Relaxed structures: amorphous B57Si35H8 at 2.278 g/cm³

A learned potential made each cell by melting and quenching, and DFT then relaxed it at 0 K.

A cell of the glass, at a fixed density (B60H8Si37), relaxed in r2SCAN+rVV10:
105
Lattice="10.7323 0 0 0 10.7323 0 0 0 10.7323" pbc="T T T"
B 4.125 3.644 0.133
B 1.834 9.64 0.1
H 5.126 1.005 0.171
H 9.969 7.188 0.199
B 5.358 4.705 0.436
B 4.514 0.08 0.618
B 8.918 6.757 0.578
Si 2.684 2.435 0.757
Si 7.387 9.646 0.811
B 7.586 7.681 0.907
Si 5.891 6.586 1.014
B 2.811 0.399 1.07
Si 5.845 2.88 1.205
H 1.126 7.49 1.238
B 4.566 8.065 1.187
B 1.932 8.369 1.342
B 8.881 5.27 1.445
B 5.476 9.627 1.382
Si 1.298 4.178 1.601
B 1.471 10.157 1.731
Si 10.5 0.43 1.831
H 10.019 5.016 1.763
B 8.012 6.614 2.091
B 5.924 4.803 2.201
B 4.43 10.671 2.484
Si 10.642 2.615 2.59
B 7.615 4.94 2.628
B 3.355 7.959 2.559
Si 8.622 10.218 2.699
B 4.937 8.766 2.798
B 2.569 0.012 2.959
B 1.974 9.018 2.986
Si 5.524 1.567 3.149
B 1.745 4.87 3.442
Si 8.617 3.241 3.527
Si 3.35 6.157 3.565
B 3.56 9.486 3.607
B 4.956 4.693 3.658
B 7.743 6.813 3.777
Si 9.139 8.216 3.847
Si 7.642 1.15 4.017
B 1.295 3.251 3.991
Si 5.979 7.718 4.343
Si 0.729 8.062 4.284
B 5.002 3.047 4.407
Si 1.757 1.284 4.486
Si 3.13 3.559 4.621
B 1.481 6.232 4.601
H 3.703 9.52 4.797
B 0.77 4.689 4.935
Si 7.717 5.173 4.913
B 4.858 6.043 4.953
H 8.568 9.056 5.24
B 5.8 4.563 5.255
Si 9.678 4.159 5.442
H 5.261 0.103 5.463
B 3.236 6.347 5.787
B 7.654 0.574 5.972
Si 0.197 0.373 6.132
B 1.634 5.68 6.245
B 6.28 8.662 6.175
B 7.885 9.503 6.224
B 2.87 4.58 6.318
B 6.039 10.512 6.322
Si 5.383 2.861 6.416
Si 1.148 9.031 6.393
B 4.694 5.073 6.628
Si 2.462 1.335 6.816
H 8.206 7.05 6.769
B 9.024 10.687 6.85
Si 3.22 8.131 7
B 6.565 1.34 7.138
B 7.602 8.006 7.168
Si 9.785 2.833 7.303
B 8.287 1.44 7.424
B 5.129 9.351 7.402
B 0.632 1.569 7.731
Si 3.497 3.33 7.688
B 5.984 7.902 7.816
Si 0.8 6.343 7.995
B 8.705 9.197 8.034
B 5.713 0.15 8.168
Si 5.154 6.115 8.322
Si 10.62 8.509 8.32
Si 3.742 0.106 8.351
B 8.797 0.227 8.606
B 7.232 1.106 8.803
B 7.334 8.213 8.895
B 0.001 0.539 9.004
Si 10.22 4.519 8.974
B 5.839 9.164 9.091
Si 3.022 7.009 9.166
Si 0.996 2.563 9.441
B 7.498 10.016 9.455
B 2.978 3.412 9.592
B 0.706 9.867 9.608
B 6.267 5.578 9.929
Si 1.794 5.027 10.057
B 7.405 6.949 10.073
B 3.35 10.184 10.225
Si 7.584 2.46 10.348
Si 8.287 4.802 10.287
B 4.762 9.201 10.531
Si 9.741 1.394 10.596
B 3.144 8.42 10.656

A cell of the glass, at a fixed density (B61H9Si37), relaxed in r2SCAN+rVV10:
107
Lattice="10.7571 0 0 0 10.7571 0 0 0 10.7571" pbc="T T T"
B 1.581 1.821 0.029
B 3.342 1.728 0.137
Si 6.795 10.525 0.224
H 0.9 0.875 0.301
Si 5.084 7.109 0.381
B 1.043 3.449 0.529
B 3.813 3.332 0.729
Si 4.478 0.091 0.975
Si 9.318 7.229 1.028
B 2.44 4.359 1.074
Si 10.032 3.159 1.337
Si 7.946 5.387 1.303
B 2.392 2.631 1.366
Si 5.574 3.445 1.553
Si 9.945 10.3 1.642
B 7.862 10.103 1.917
Si 5.833 5.745 2.025
Si 0.754 7.195 1.974
H 8.021 1.827 2.119
B 8.877 8.656 2.324
H 2.287 2.169 2.464
B 9.102 4.363 2.574
B 8.417 0.842 2.667
Si 2.225 5.489 2.782
Si 10.418 1.439 2.929
H 6.402 8.32 3.024
H 4.211 8.047 3.118
B 7.418 8.925 3.166
Si 5.294 0.442 3.368
B 7.253 10.649 3.469
Si 10.646 8.676 3.582
Si 4.37 6.201 3.683
H 2.395 9.732 3.799
Si 5.716 2.753 3.898
B 8.709 8.145 4.021
B 8.611 4.498 4.074
B 4.339 8.315 4.333
B 8.538 0.73 4.405
Si 1.154 2.088 4.746
B 3.058 9.377 4.738
B 7.946 9.592 4.742
Si 7.885 2.735 4.929
Si 1.387 4.462 4.914
B 4.689 10.005 4.866
Si 8.655 6.266 5.012
H 2.09 7.071 4.973
Si 3.387 1.563 5.424
B 4.716 7.112 5.384
B 2.966 7.73 5.475
H 7.117 9.219 5.51
B 9.155 10.611 5.761
Si 0.274 9.314 5.911
Si 4.907 3.277 6.144
B 3.557 10.478 6.132
H 5.858 0.94 6.227
B 2.29 9.214 6.225
B 5.363 10.61 6.329
Si 10.411 5.251 6.372
Si 3.145 4.738 6.509
Si 0.063 1.019 6.571
B 3.784 6.657 6.706
B 8.032 2.89 6.946
B 5.648 7.279 6.938
Si 7.553 6.403 7.106
B 6.242 9.468 7.22
Si 8.044 10.325 7.474
B 6.488 3.146 7.641
B 9.41 3.854 7.58
B 2.766 7.967 7.56
B 10.555 8.314 7.641
B 9.427 2.099 7.66
B 2.974 9.737 7.653
B 0.012 6.589 7.875
B 4.659 10.224 7.945
B 7.697 4.481 7.964
B 7.697 1.497 8.148
B 4.387 7.154 8.217
B 9.072 7.359 8.201
Si 1.513 0.166 8.294
B 1.322 7.583 8.339
B 5.565 8.419 8.287
Si 2.677 3.74 8.613
B 9.324 9.051 8.722
B 3.899 8.804 8.751
B 10.156 2.962 8.961
B 0.448 9.251 9.027
Si 4.501 1.162 9.184
B 2.411 1.741 9.249
B 6.128 2.288 9.177
B 6.303 4.059 9.194
B 9.075 4.339 9.282
B 9.14 1.532 9.357
Si 4.832 5.506 9.424
B 1.02 6.25 9.49
B 0.993 3.037 9.58
Si 9.831 6.084 9.666
B 8.665 7.838 9.837
B 7.507 1.478 9.966
Si 6.742 8.374 9.99
Si 9.932 10.503 10.001
B 1.664 4.718 10.145
B 7.746 4.344 10.313
B 3.395 4.546 10.367
B 8.806 2.892 10.454
Si 1.356 8.038 10.528
B 6.752 3.017 10.618
Si 3.559 8.837 10.755

A cell of the glass, at a fixed density (B60H8Si37), relaxed in r2SCAN+rVV10:
105
Lattice="10.7323 0 0 0 10.7323 0 0 0 10.7323" pbc="T T T"
Si 6.369 0.617 0.028
B 10.381 6.842 0.05
B 10.67 8.536 0.073
B 9.13 9.491 0.107
B 6.436 8.039 0.62
B 0.368 3.489 0.712
Si 2.99 5.564 0.74
Si 6.178 3.255 0.758
B 7.242 9.694 0.809
B 0.134 1.695 0.86
B 3.026 2.121 0.879
B 2.347 3.697 0.947
B 1.728 0.925 0.98
B 7.893 7.159 1.385
B 9.482 6.3 1.478
B 0.007 7.55 1.606
B 10.28 9.251 1.605
Si 4.765 1.634 1.738
B 1.507 2.508 1.762
H 4.789 9.442 1.773
B 5.918 9.033 1.892
B 8.755 10.041 1.956
Si 9.931 4.446 2.137
Si 9.346 1.257 2.23
Si 7.978 3.207 2.223
Si 1.818 6.953 2.331
B 6.311 7.317 2.256
B 9.119 7.927 2.291
H 5.455 6.482 2.352
Si 1.173 10.341 2.448
B 7.194 10.038 2.609
H 6.858 0.377 3.032
B 7.71 7.343 3.332
B 6.534 8.651 3.448
Si 2.749 8.789 3.395
B 8.32 8.959 3.53
Si 1.447 2.704 3.772
Si 4.25 0.836 3.931
B 0.823 0.732 4.132
B 10.034 1.793 4.126
B 10.422 3.774 4.108
Si 7.383 3.878 4.408
H 4.215 5.876 4.571
Si 1.604 6.278 4.57
B 2.376 1.229 4.83
Si 5.291 9.537 4.755
Si 5.51 2.606 4.892
Si 7.63 6.17 4.992
B 9.148 3.097 5.077
B 1.088 4.372 5.054
Si 9.531 9.161 5.115
B 3.502 6.582 5.244
B 3.657 8.389 5.236
B 10.318 0.335 5.264
B 0.287 7.656 5.406
B 1.255 0.191 5.707
B 9.053 1.494 5.792
B 10.228 4.433 5.751
Si 1.658 9.022 5.912
Si 7.047 1.32 6.228
Si 9.668 6.369 6.26
B 6.07 10.318 6.432
Si 4.18 3.397 6.605
B 4.284 7.335 6.577
Si 2.803 1.39 6.93
Si 2.072 4.402 6.868
B 3.027 6.142 6.888
Si 6.198 6.697 6.869
B 7.405 9.652 6.89
B 3.395 8.85 6.989
Si 9.501 3.107 7.114
B 8.922 9.19 7.113
Si 9.885 0.254 7.301
B 0.443 7.57 7.261
Si 4.397 10.525 7.406
Si 7.339 2.966 7.946
Si 5.694 4.621 7.958
B 1.738 6.703 7.989
B 9.619 7.779 7.954
B 1.925 8.495 7.97
B 3.343 7.46 8.051
Si 7.655 8.016 8.288
B 0.151 2.716 8.54
B 1.7 1.714 8.665
B 1.65 3.558 8.71
B 10.73 1.099 8.952
H 10.119 4.891 9.279
Si 4.408 0.064 9.668
B 0.061 3.976 9.69
Si 1.111 6.074 9.727
B 9.391 7.864 9.763
Si 3.635 8.518 9.79
Si 1.434 9.315 9.79
B 1.24 0.569 10.019
B 2.958 3.115 10.039
H 8.149 5.582 10.029
B 2.812 1.24 10.147
Si 7.925 2.281 10.074
B 10.025 2.397 10.145
Si 4.63 4.343 10.062
H 9.205 10.464 10.155
B 1.633 4.265 10.303
B 7.833 8.238 10.382
H 5.529 7.629 10.638
B 8.643 6.458 10.68

A cell of the glass, at a fixed density (B61H9Si37), relaxed in r2SCAN+rVV10:
107
Lattice="10.7571 0 0 0 10.7571 0 0 0 10.7571" pbc="T T T"
B 9.143 4.465 0.173
B 6.263 3.57 0.296
B 7.967 2.894 0.352
Si 3.31 5.014 0.359
B 7.469 4.703 0.723
B 1.444 4.185 0.957
Si 8.986 9.052 1.026
B 5.541 9.745 1.34
Si 3.737 1.537 1.526
B 5.575 7.953 1.458
Si 10.294 0.208 1.6
Si 4.791 3.669 1.598
Si 10.405 4.813 1.675
Si 1.701 6.307 1.746
B 7.083 8.924 1.671
H 3.105 8.766 1.9
Si 8.508 1.85 1.965
Si 10.322 7.276 1.959
H 7.279 0.672 2.194
Si 1.931 2.782 2.33
B 4.168 8.954 2.427
Si 7.265 5.582 2.544
B 4.72 10.741 2.464
B 6.791 7.521 2.643
B 6.601 10.429 2.656
B 5.082 7.401 3.13
Si 5.056 5.255 3.318
Si 0.608 1.179 3.398
B 7.557 8.91 3.38
B 9.867 4.054 3.468
H 8.734 8.82 3.588
B 8.539 2.871 3.706
B 3.99 10.161 3.936
B 5.526 0.287 3.985
B 8.282 4.651 3.951
Si 2.103 6.196 4.034
H 5.628 1.416 4.325
B 10.145 2.476 4.328
Si 10.655 7.128 4.276
B 4.403 8.437 4.296
Si 2.067 3.941 4.385
B 6.233 8.242 4.412
B 6.887 10.031 4.448
Si 2.326 0.307 4.722
B 9.754 5.35 4.684
B 0.145 3.956 4.875
B 7.517 3.473 5.093
Si 5.41 3.68 5.094
B 5.235 9.74 5.071
B 8.708 2.138 5.31
H 6.612 7.528 5.299
Si 8.337 0.184 5.606
Si 3.347 2.471 5.612
Si 3.2 7.5 5.638
B 8.339 4.968 5.689
B 0.093 8.466 5.811
B 10.208 2.84 6.04
B 1.092 10.003 6.038
B 9.989 4.559 6.225
B 9.998 9.968 6.347
B 8.642 3.442 6.582
B 1.706 8.45 6.604
Si 5.1 5.033 6.908
Si 4.941 10.515 6.862
Si 7.253 6.102 7.038
H 8.549 7.896 6.97
B 9.639 8.426 7.134
Si 6.774 0.998 7.181
Si 0.669 1.983 7.347
B 3.927 6.564 7.3
B 0.341 7.473 7.317
B 0.369 0.028 7.472
B 2.7 2.38 7.495
B 1.84 9.865 7.686
Si 10.742 5.533 7.756
B 9.832 9.85 8.133
Si 3.192 0.495 8.185
Si 5.485 7.482 8.227
B 8.192 3.49 8.252
B 6.421 4.298 8.386
B 1.452 8.335 8.412
B 6.677 2.5 8.495
B 1.686 3.387 8.476
B 7.729 5.276 8.728
B 10.48 8.325 8.726
Si 6.204 9.73 8.716
Si 8.289 0.036 8.846
Si 2.593 6.736 8.788
B 1.534 5.044 8.879
B 0.642 9.815 8.965
B 9.301 4.801 9.22
Si 3.5 2.71 9.431
B 5.449 3.284 9.45
B 8.048 1.987 9.474
H 10.018 7.68 9.603
Si 0.374 2.364 9.782
B 9.288 3.111 9.802
B 6.461 5.138 10.047
B 1.906 3.884 10.082
B 6.417 2.011 10.174
B 3.271 0.854 10.324
B 8.223 5.742 10.279
H 8.999 9.335 10.314
Si 5.27 0.188 10.485
Si 1.175 0.289 10.501
Si 5.181 6.725 10.504
H 8.373 6.893 10.535

A cell of the glass, at a fixed density (B60H8Si37), relaxed in r2SCAN+rVV10:
105
Lattice="10.7323 0 0 0 10.7323 0 0 0 10.7323" pbc="T T T"
Si 7.475 8.905 0.029
Si 7.745 1.754 0.349
Si 0.387 8.368 0.367
B 2.258 5.507 0.665
B 0.067 3.229 0.777
B 3.905 5.504 0.766
Si 2.63 7.534 0.795
Si 5.79 5.046 1.193
B 9.312 0.693 1.286
B 9.377 2.477 1.331
B 8.663 6.116 1.251
B 0.147 1.551 1.365
B 7.848 7.665 1.513
B 5.265 0.302 1.643
B 6.189 1.848 1.637
B 4.288 1.896 1.581
B 9.643 7.572 1.604
Si 0.765 4.782 1.909
H 2.914 10.402 2.015
B 5.398 3.294 2.135
B 7.148 6.158 2.223
B 3.751 0.424 2.429
B 10.036 6.037 2.403
Si 2.979 5.148 2.737
B 8.543 5.202 2.81
B 8.648 8.553 2.79
Si 8.498 10.559 2.897
B 6.642 0.651 2.987
Si 8.644 3.248 2.979
B 6.84 2.479 3.101
Si 3.096 7.512 3.063
Si 1.118 1.375 3.168
B 3.103 1.786 3.211
B 4.054 3.45 3.151
B 7.123 7.649 3.164
B 10.056 7.553 3.292
B 5.195 10.378 3.256
Si 5.271 8.401 3.636
Si 1.026 8.362 3.937
B 7.58 6.109 3.969
B 9.403 6.09 4.08
B 0.896 10.364 4.13
B 4.081 0.761 4.349
B 8.544 7.594 4.294
B 5.44 3.359 4.366
Si 10.502 3.013 4.484
B 5.824 0.424 4.643
B 3.748 2.565 4.593
B 6.632 2.059 4.692
Si 9.793 10.66 4.881
H 3.544 10.644 5.125
H 2.232 5.037 5.232
Si 6.211 5.232 5.223
B 5.139 1.826 5.393
H 7.563 2.165 5.437
H 2.921 2.964 5.391
H 6.289 10.374 5.429
Si 10.465 5.186 5.564
Si 4.898 7.25 5.667
B 1.184 7.451 5.726
Si 1.997 10.464 5.719
Si 8.948 8.752 5.901
B 1.755 5.796 6.049
B 2.877 7.181 6.342
Si 10.043 1.659 6.453
B 1.997 8.715 6.708
Si 1.601 1.615 6.951
B 0.257 8.197 7.001
B 6.944 4.937 7.068
Si 6.639 8.577 7.317
Si 5.234 1.679 7.364
Si 8.986 4.939 7.476
B 2.547 5.85 7.564
B 9.207 1.537 8.241
Si 9.145 8.816 8.213
Si 6.607 3.385 8.318
Si 2.953 7.746 8.303
B 1.221 8.811 8.264
Si 3.328 2.314 8.351
Si 3.812 4.628 8.434
B 5.817 5.183 8.464
Si 6.201 10.653 8.494
B 8.982 6.719 8.679
B 9.535 3.361 8.751
H 1.244 9.839 8.873
Si 0.231 7.102 9.009
B 7.516 7.755 9.012
B 9.456 10.691 9.032
B 7.937 0.759 9.19
B 8.144 2.519 9.21
B 6.099 6.632 9.351
H 0.679 2.142 9.455
Si 1.417 5.033 9.503
B 0.206 3.416 9.74
B 7.812 6.339 9.876
B 6.651 5.067 10.049
Si 4.505 7.846 10.048
B 3.198 4.467 10.373
B 9.146 3.489 10.523
Si 5.407 9.919 10.628
B 8.61 10.567 10.583
B 1.117 2.087 10.691
Si 3.107 2.457 10.712
B 8.289 4.972 10.693
Si 0.003 10.713 10.663

A cell of the glass, at a fixed density (B61H9Si38), relaxed in r2SCAN+rVV10:
108
Lattice="10.8158 0 0 0 10.8158 0 0 0 10.8158" pbc="T T T"
B 8.458 4.416 0.056
Si 5.064 4.85 0.603
Si 7.23 6.02 0.569
Si 10.239 8.075 0.661
Si 1.138 6.44 0.833
Si 0.841 3.222 0.928
B 8.769 3.033 0.985
Si 1.143 9.569 1.006
Si 9.98 4.855 1.35
Si 3.617 1.034 1.532
Si 10.616 0.455 1.717
Si 4.578 8.743 1.844
Si 7.349 0.582 1.978
Si 4.898 2.926 2.05
B 8.274 2.395 2.474
B 7.528 6.554 2.471
Si 9.447 6.834 2.556
Si 2.4 8.35 2.555
Si 1.82 1.963 2.668
B 1.862 6.407 2.707
Si 4.812 5.241 2.929
B 9.115 0.816 3.029
B 6.52 2.253 2.958
Si 6.1 7.653 3.154
Si 4.573 10.588 3.278
B 6.266 0.66 3.704
B 2.989 5.624 3.738
H 10.482 9.376 3.677
Si 3.137 3.598 3.834
H 7.899 9.364 3.83
B 7.833 10.561 3.827
Si 6.984 5.178 3.89
B 9.23 2.304 3.991
B 7.631 3.209 3.952
Si 0.52 7.068 4.01
H 10.269 2.886 4.127
B 2.016 9.177 4.368
Si 1.528 0.432 4.534
B 0.373 9.588 4.636
B 6.434 2.143 4.737
B 8.904 0.718 4.828
B 3.401 10.258 4.82
B 7.152 0.625 5.193
B 8.105 2.198 5.349
Si 6.101 6.862 5.378
Si 3.809 6.282 5.553
B 1.093 8.238 5.569
Si 3.528 2.594 5.916
Si 3.181 8.444 5.869
B 2.833 0.712 5.968
Si 9.875 10.085 6
B 5.439 2.442 6.179
H 9.232 6.192 6.313
H 0.725 4.661 6.439
B 4.037 10.307 6.429
Si 6.195 10.712 6.834
B 8.323 2.978 6.95
B 7.196 7.736 6.914
B 8.711 8.718 6.911
B 8.813 6.965 7.118
Si 9.173 1.252 7.228
B 6.668 3.015 7.16
H 8.979 3.956 7.178
B 3.059 5.531 7.293
B 2.96 3.758 7.443
B 1.469 4.709 7.376
B 2.672 0.078 7.566
Si 0.952 7.933 7.639
H 7.118 5.453 7.704
B 5.824 1.602 7.804
B 3.587 9.323 7.771
B 7.289 9.32 7.783
B 10.28 10.639 8.033
B 9.834 8.002 8.112
B 7.468 1.788 8.154
B 7.448 6.569 8.183
H 3.19 0.962 8.272
Si 6.047 4.443 8.321
B 1.753 6.223 8.282
B 4.133 4.741 8.413
B 1.622 3.335 8.517
B 9.008 9.479 8.534
B 6.508 7.976 8.594
B 2.031 9.446 8.555
B 1.117 10.808 8.569
Si 0.189 1.836 8.665
B 3.403 6.244 8.946
B 9.02 6.668 8.878
Si 4.562 7.958 9.009
B 3.325 3.317 9.149
B 0.893 4.832 9.051
Si 4.395 1.616 9.362
B 6.555 1.534 9.602
Si 9.842 5.093 9.644
B 7.613 9.073 9.563
B 3.522 9.613 9.578
H 1.457 0.59 9.758
B 7.595 7.261 9.8
B 9.142 8.173 9.768
B 2.057 5.772 10.01
B 3.562 4.85 10.083
B 2.007 3.975 10.161
B 2.009 10.222 10.151
Si 6.769 3.451 10.339
B 3.64 0.155 10.562
Si 6.606 10.495 10.589
Si 10.004 1.81 10.791
B 4.767 9.547 10.807
